Relaxed structures: amorphous Sb28As13Ge5Te54

A learned potential made each cell by melting and quenching, and DFT then relaxed it at 0 K.

A cell of the glass, with its volume free (As13Ge5Sb29Te55), relaxed in r2SCAN+rVV10:
102
Lattice="15.1902 0 0 0 15.1902 0 0 0 15.1902" pbc="T T T"
Te 13.689 2.583 0.028
Sb 1.15 5.139 0.099
Sb 2.092 10.391 0.306
Ge 3.719 14.225 0.309
As 4.849 5.381 0.491
Sb 14.24 14.987 0.785
Te 10.363 5.429 0.953
Te 2.563 1.212 1.109
Sb 7.395 12.962 1.137
Te 6.564 7.466 1.169
Te 14.347 6.94 1.306
Te 15.164 11.702 1.632
As 2.571 8.268 1.989
Sb 11.574 2.571 2.146
As 9.595 8.88 2.114
Te 12.063 9.739 2.272
Te 7.928 3.496 2.416
Te 3.854 12.728 2.439
Te 12.062 14.884 2.524
Sb 5.029 9.325 2.677
As 0.789 0.324 2.789
Sb 5.617 2.017 2.924
Te 3.961 4.533 2.86
Te 8.221 15.08 2.951
Te 8.335 10.867 3.312
As 1.4 13.119 3.415
Te 14.072 3.326 3.538
Sb 6.758 5.843 3.679
Sb 0.091 5.951 3.784
Te 9.534 7.029 4.104
Sb 11.371 11.553 4.339
Te 10.431 2.497 5.107
Te 5.327 8.089 5.231
Sb 0.323 9.507 5.228
Te 14.091 11.994 5.322
Sb 7.691 13.64 5.304
Te 13.588 7.374 5.52
Te 2.92 15.099 5.545
As 5.227 2.167 5.637
Sb 8.155 8.974 6.039
Te 3.371 11.049 5.996
Te 13.861 0.376 6.176
Sb 12.916 3.084 6.151
Te 1.508 3.662 6.247
Te 6.249 4.55 6.396
Te 10.249 13.952 6.545
Te 11.095 9.701 6.572
Te 7.181 0.799 6.732
Sb 9.105 5.064 6.687
Ge 1.097 1.188 6.961
Te 2.628 7.157 7.231
Sb 4.067 13.345 7.492
Sb 1.398 9.634 7.9
Te 7.255 11.216 7.951
As 8.052 7.183 8.111
Sb 0.552 5.631 8.358
Sb 10.183 11.77 8.363
Te 13.42 12.132 8.649
Te 11.668 5.825 8.796
Te 9.709 3.763 9.122
Te 4.277 1.374 9.21
Sb 13.59 15.117 9.261
As 1.093 0.595 9.364
Sb 6.54 3.082 9.384
As 10.058 7.799 9.388
Te 1.92 13.312 9.357
Te 14.533 8.222 9.722
As 2.191 4.129 9.869
Te 13.456 2.967 10.015
Te 5.617 5.665 10.018
Sb 6.742 9.241 10.115
Te 10.407 15.13 10.636
Te 4.016 10.214 10.716
Te 6.143 13.716 10.977
Ge 0.385 3.529 11.399
Sb 0.266 10.335 11.438
Te 12.921 11.574 11.386
Te 8.544 10.924 11.5
Sb 3.269 5.769 11.66
Ge 9.703 6.766 11.663
Sb 4.58 0.713 12.021
Te 6.936 2.409 12.135
As 10.628 4.499 12.307
Te 14.084 14.797 12.272
Sb 11.97 1.663 12.444
Ge 4.836 11.938 12.459
Te 0.088 5.825 12.711
Te 7.329 7.286 12.705
Sb 8.437 14.934 12.722
Te 1.039 1.483 12.868
Te 11.436 8.301 12.948
Te 2.654 13.204 13.305
Te 3.476 3.633 13.522
Te 15.135 9.155 13.989
Sb 8.504 9.625 13.989
Sb 12.306 5.786 14.079
As 9.051 4.059 14.208
Te 5.762 10.594 14.519
Te 9.626 12.832 14.643
Te 9.831 1.529 14.736
Te 6.027 0.073 14.876
As 3.101 7.03 15.096

A cell of the glass, with its volume free (As13Ge5Sb27Te53), relaxed in r2SCAN+rVV10:
98
Lattice="14.9184 0 0 0 14.9184 0 0 0 14.9184" pbc="T T T"
As 7.045 9.525 0.067
Te 14.369 5.033 0.249
Sb 0.974 11.323 0.161
Te 10.746 2.527 0.37
As 5.094 11.123 0.437
Sb 4.595 2.486 0.488
Ge 11.64 12.455 0.498
Te 9.083 13.226 0.51
Te 2.704 13.371 1.092
Sb 1.956 7.505 1.512
Te 6.674 4.188 1.606
Te 5.505 0.164 1.742
Sb 8.476 1.918 1.936
Te 9.365 6.888 1.912
Ge 14.695 14.03 2.236
Te 4.605 6.893 2.308
Te 2.477 2.937 2.351
Sb 8.458 9.54 2.403
Te 13.013 8.422 2.655
Te 14.035 1.723 2.925
Te 12.634 12.156 2.877
Te 1.082 10.001 2.952
As 13.253 5.836 3.154
Te 9.006 13.264 3.373
Te 6.378 12.28 3.547
Sb 3.087 11.887 3.765
Sb 11.651 0.724 3.899
Sb 6.057 9.441 4.037
Sb 3.73 0.95 4.091
Te 9.902 3.014 4.106
Te 0.841 6.182 4.064
Ge 3.524 4.497 4.47
Ge 9.898 6.65 4.507
Te 1.237 13.838 4.706
Te 5.923 2.819 4.857
As 11.955 5.403 5.242
Te 7.534 6.022 5.412
Te 10.109 8.988 5.77
Te 3.433 7.335 5.945
Te 13.713 10.997 6.085
Te 2.471 2.7 6.372
Te 12.779 0.799 6.521
As 2.94 11.024 6.465
Te 9.649 12.96 6.466
As 6.569 9.923 6.637
Te 5.27 14.287 6.601
As 12.682 7.051 6.932
Te 14.704 5.223 7.032
As 0.892 9.741 7.152
Sb 5.136 2.097 7.505
Sb 8.046 7.857 7.514
Te 8.835 2.559 7.606
As 4.383 9.364 7.656
Sb 14.327 13.219 7.829
Sb 2.833 5.703 8.173
Sb 11.109 10.885 8.232
Sb 10.418 0.167 8.27
As 11.078 5.723 8.329
Sb 3.176 13.132 8.29
Sb 7.236 12.306 8.361
Te 5.781 5.538 8.652
Sb 13.01 3.816 8.924
Te 0.412 1.201 9.18
Te 0.863 11.04 9.466
Te 12.247 13.024 9.825
Te 8.831 10.464 9.923
Te 4.815 11.434 9.861
Te 12.794 8.87 9.98
As 9.089 3.21 10.127
Te 2.631 7.601 10.358
Sb 10.497 7.242 10.47
Te 8.259 14.138 10.51
Te 4.101 0.389 10.584
As 7.221 1.653 10.624
Sb 2.22 2.569 10.831
Te 11.266 1.841 10.896
Te 14.524 5.056 10.924
Ge 4.971 6.599 10.886
Sb 14.606 14.64 11.789
Te 6.727 8.152 11.922
Sb 13.484 10.542 12.204
Te 1.729 12.707 12.325
Te 4.862 4.589 12.599
Te 10.804 5.585 12.725
Sb 13.017 3.727 12.903
Te 7.361 1.704 13.242
Te 0.97 1.803 13.282
Te 14.846 8.278 13.263
Te 5.901 12.466 13.266
Sb 10.057 0.532 13.404
Sb 3.857 14.414 13.403
Sb 7.187 5.748 13.888
Te 11.177 10.305 13.886
Te 2.138 5.241 14.062
Te 3.13 9.627 14.22
Te 13.038 14.417 14.416
Sb 12.65 7.465 14.829
As 5.491 7.605 14.758

A cell of the glass, with its volume free (As13Ge5Sb29Te55), relaxed in r2SCAN+rVV10:
102
Lattice="15.0629 0 0 0 15.0629 0 0 0 15.0629" pbc="T T T"
As 4.582 0.626 0.04
Te 2.859 7.764 0.006
Te 13.564 9.093 0.472
As 11.414 5.596 0.568
Te 7.41 7.321 0.803
As 2.453 12.771 0.935
As 2.385 0.173 1.19
Te 5.18 2.903 1.231
Sb 9.461 3.901 1.316
Te 1.494 3.596 1.415
Sb 10.67 15.03 1.79
Te 7.94 12.315 1.933
Sb 7.736 0.081 2.045
Sb 1.385 9.065 2.095
Te 4.788 10.144 2.194
Sb 12.459 10.881 2.313
Sb 13.721 3.287 2.462
Te 14.242 0.513 2.595
Sb 9.545 8.05 2.588
Te 4.58 6.146 2.812
Te 14.624 7.012 2.778
Te 10.856 2.368 3.313
Te 14.856 12.115 3.367
Ge 2.573 4.687 3.581
Te 9.064 5.546 3.739
Sb 6.108 11.8 4.03
Te 4.595 14.205 3.982
Sb 3.548 8.504 4.096
Te 10.725 13.435 4.441
Te 12.307 8.955 4.496
Te 8.163 9.319 4.707
As 0.889 5.903 4.865
Sb 13.401 14.17 5.089
Te 8.017 1.23 5.204
Te 3.739 2.927 5.189
As 14.588 3.864 5.196
Sb 5.9 4.785 5.527
Sb 0.105 10.153 5.522
Te 12.411 5.213 5.711
Te 1.239 0.471 5.872
Sb 10.612 10.552 6.109
Te 2.613 11.623 6.088
Ge 6.104 14.786 6.052
Ge 8.478 7.142 6.552
Sb 4.22 6.577 7.092
Te 13.382 11.588 7.248
Sb 9.782 14.713 7.202
Te 12.348 1.269 7.275
Te 7.334 12.712 7.318
Te 9.527 4.295 7.437
Sb 1.172 3.007 7.57
Te 6.914 3.418 7.947
Te 0.123 7.976 7.927
As 2.397 14.402 7.93
Te 4.677 0.745 8.068
Te 10.31 8.489 8.074
Te 6.421 7.861 8.228
Sb 12.795 6.292 8.297
Sb 3.046 10.027 8.481
Te 3.638 4.64 9.171
Sb 13.601 14.625 9.246
Te 11.108 12.831 9.305
Te 14.183 4.127 9.485
Sb 11.017 2.886 9.649
Te 1.365 1.072 9.744
Te 8.882 0.95 9.806
Sb 14.004 9.838 9.804
Sb 6.355 13.661 9.913
Te 1.238 11.438 10.166
Te 4.984 11.199 10.274
Sb 6.369 4.974 10.647
Sb 1.46 6.222 10.58
As 8.887 10.461 10.691
Te 3.683 8.04 11.027
Te 12.803 1.012 11.486
Te 11.568 7.547 11.495
Ge 10.511 14.377 11.52
Te 5.866 2.363 11.7
Te 9.315 4.357 11.807
Te 7.536 8.459 11.795
Ge 10.856 10.019 12.148
Te 8.028 12.499 12.119
As 3.354 14.135 12.224
Te 14.814 8.204 12.307
Te 12.648 12.034 12.271
Te 1.85 4.351 12.67
Sb 2.159 9.615 12.842
As 0.917 14.063 12.777
As 3.209 1.406 13.177
Te 5.557 6.008 13.286
Sb 9.815 6.631 13.588
Sb 6.884 3.57 14.07
Te 4.258 12.499 14.12
Te 7.83 0.442 14.216
As 0.97 0.894 14.347
Te 10.414 1.593 14.323
Sb 7.306 9.742 14.31
As 0.705 12.183 14.322
Te 13.004 3.916 14.381
Sb 0.429 5.725 14.67
Te 10.15 9.852 14.668
Te 13.347 13.134 14.858

A cell of the glass, with its volume free (As13Ge5Sb27Te53), relaxed in r2SCAN+rVV10:
98
Lattice="14.8841 0 0 0 14.8841 0 0 0 14.8841" pbc="T T T"
Te 1.304 14.378 0.011
Sb 13.173 7.173 0.497
Te 6.498 1.817 0.891
Te 7.774 10.556 0.995
As 9.686 12.391 1.122
Te 10.432 7.697 1.284
Te 6.993 6.383 1.366
Te 0.02 3.731 1.822
Te 11.675 10.991 2.139
As 12.357 0.016 2.292
Sb 4.121 0.985 2.291
Te 3.744 4.406 2.366
Te 0.325 9.559 2.627
As 2.971 11.57 2.642
Te 5.122 13.213 2.618
Te 9.554 2.563 2.734
Te 4.495 9.42 2.745
Sb 1.922 7.1 2.855
Sb 14.295 13.048 2.867
Te 8.472 13.717 3.077
Ge 13.908 1.724 3.22
Sb 6.399 4.36 3.394
Sb 11.433 4.592 3.374
Te 1.033 0.285 4.029
As 0.076 5.292 3.979
Te 8.338 9.303 4.448
As 12.716 8.179 4.556
As 10.558 14.116 4.669
Sb 11.172 10.417 4.929
Te 4.872 1.865 4.96
Te 9.642 5.71 5.224
Te 12.66 2.792 5.292
Te 1.717 3.697 5.326
Te 5.394 6.343 5.278
Te 2.657 11.78 5.259
Ge 7.309 11.881 5.309
Sb 9.586 1.604 5.448
Sb 14.84 9.641 5.51
Te 13.411 12.557 5.533
Sb 4.15 9.395 5.64
Te 6.912 0.256 5.971
Te 1.949 7.555 6.046
Ge 11.555 7.089 6.399
Te 9.435 12.817 6.728
Ge 8.074 8.636 6.983
Sb 14.348 0.645 7.309
As 6.948 6.395 7.384
Te 2.243 14.696 7.495
Te 12.949 5.332 7.794
Sb 1.226 4.733 7.957
Te 6.906 10.726 8.021
Te 10.432 8.661 8.149
Te 3.919 3.425 8.587
Te 3.372 10.723 8.555
Sb 1 12.374 8.714
Te 9.339 4.22 8.806
Te 12.968 13.603 8.913
Te 14.202 9.427 8.968
Te 5.213 7.28 9.144
Te 14.717 2.605 9.405
Sb 7.589 2.084 9.546
Te 9.864 0.372 9.673
Sb 1.878 8.482 9.704
Sb 2.784 1.216 10.071
Te 5.233 14.494 10.129
Sb 13.033 6.97 10.171
Sb 8.225 12.303 10.553
Sb 3.927 5.176 10.983
Te 10.702 11.046 10.959
Te 0.511 5.839 11.131
Te 10.665 4.667 11.197
As 1.501 13.384 11.2
Sb 3.949 11.984 11.439
Sb 13.982 0.082 11.473
Sb 11.467 1.874 11.492
Te 6.535 10.231 11.79
Te 6.668 4.945 11.866
As 0.117 11.508 11.984
As 7.618 2.538 12.169
Te 9.12 7.564 12.333
Te 2.019 9.713 12.378
Te 3.285 2.752 12.8
Sb 5.649 0.809 13
Te 13.17 8.99 13.202
Te 8.176 13.775 13.165
As 12.636 13.447 13.393
Sb 10.449 9.731 13.602
Te 3.89 7.075 13.709
Sb 0.173 1.814 13.835
Ge 6.627 11.808 13.904
Te 10.412 1.589 14.106
Te 12.357 4.832 14.068
Te 4.235 12.783 14.216
As 14.605 12.299 14.329
Sb 9.495 5.646 14.46
Sb 5.225 4.651 14.729
As 12.772 0.592 14.804
Te 1.419 6.461 14.877

A cell of the glass, with its volume free (As13Ge5Sb29Te55), relaxed in r2SCAN+rVV10:
102
Lattice="15.0887 0 0 0 15.0887 0 0 0 15.0887" pbc="T T T"
Te 11.593 13.437 0.02
Te 2.427 5.882 0.409
As 11.237 5.377 0.54
Te 12.654 10.229 0.647
Sb 5.053 15.087 0.718
As 6.986 12.579 0.986
Ge 10.181 7.492 1.305
Te 13.246 1.069 1.836
As 6.535 10.29 1.819
Te 7.676 6.958 2.124
Te 1.221 10.941 2.256
Te 13.868 6.969 2.524
Ge 10.667 1.077 2.566
Te 10.639 3.943 2.697
Sb 7.72 3.973 2.692
Te 3.117 7.497 2.681
Te 3.041 14.875 2.724
Sb 13.935 12.36 2.855
Ge 7.891 13.65 3.041
Te 7.056 0.991 3.15
Te 4.463 3.561 3.132
As 11.405 8.786 3.144
Sb 4.526 11.545 3.24
Te 0.892 3.763 3.501
Te 9.482 10.649 3.734
Te 10.432 13.373 3.65
Sb 0.546 8.687 4.016
As 0.041 14.296 4.463
Sb 13.765 5.124 4.733
Sb 2.832 5.43 4.811
Te 13.345 10.519 5.004
Te 6.512 12.598 5.029
Sb 6.697 8.699 5.054
As 1.856 12.76 5.142
Te 10.321 7.353 5.181
Te 3.964 9.467 5.162
Sb 2.064 1.401 5.334
Te 12.467 1.438 5.847
Te 4.593 2.72 5.785
Te 6.33 6.009 5.783
Te 8.879 2.931 6.088
Te 0.398 6.595 6.387
Sb 13.562 14.017 6.622
Te 0.429 11.13 6.739
Sb 9.906 9.675 6.882
Te 2.857 14.277 7.117
As 7.252 9.947 7.327
Te 0.366 2.644 7.534
Te 9.481 14.156 7.488
Sb 6.829 0.074 7.58
Sb 9.306 5.341 7.562
As 10.616 1.577 7.724
Te 11.901 4.441 8.311
Te 2.97 8.156 8.467
Sb 5.55 6.109 8.573
Te 12.967 8.555 8.83
Te 4.27 11.479 8.775
Sb 0.156 15.021 8.782
Te 2.575 3.673 8.922
Sb 12.597 11.392 8.97
As 7.084 8.281 9.117
Te 10.153 8.256 9.405
Ge 6.04 13.289 9.389
Te 12.566 0.305 9.934
Te 7.788 4.841 9.875
Te 7.44 1.347 10.072
As 8.07 12.108 10.103
Te 15.055 12.071 10.228
Sb 1.929 6.49 10.476
Sb 5.081 9.409 10.538
Sb 9.294 14.384 10.836
As 14.305 3.707 10.919
Sb 12.198 5.39 10.969
Te 4.885 14.812 11.201
Te 4.344 5.587 11.64
Te 11.358 11.22 11.555
Sb 2.719 2.865 11.806
Sb 14.125 9.422 11.837
Te 3.204 12.621 12.007
Te 10.404 3.497 12.141
Te 0.787 0.497 12.198
Te 6.983 10.981 12.186
Te 1.926 8.887 12.265
Sb 13.168 13.262 12.403
Sb 13.351 1.862 12.592
As 0.741 4.591 12.664
As 8.207 7.016 13.094
Te 13.597 7.09 13.491
Te 8.215 14.937 13.529
Ge 9.352 5.003 14.031
Te 14.626 11.272 14.086
Te 9.794 8.805 14.166
Sb 9.004 12.334 14.263
Te 2.99 13.242 14.738
Te 3.676 2.432 14.789
Te 14.7 3.384 14.782
Sb 6.117 6.741 14.839
Sb 0.831 8.06 14.817
Te 5.085 9.448 14.869
Sb 10.859 1.065 14.966
Te 7.522 3.393 15.002
Sb 1.367 0.801 15.074
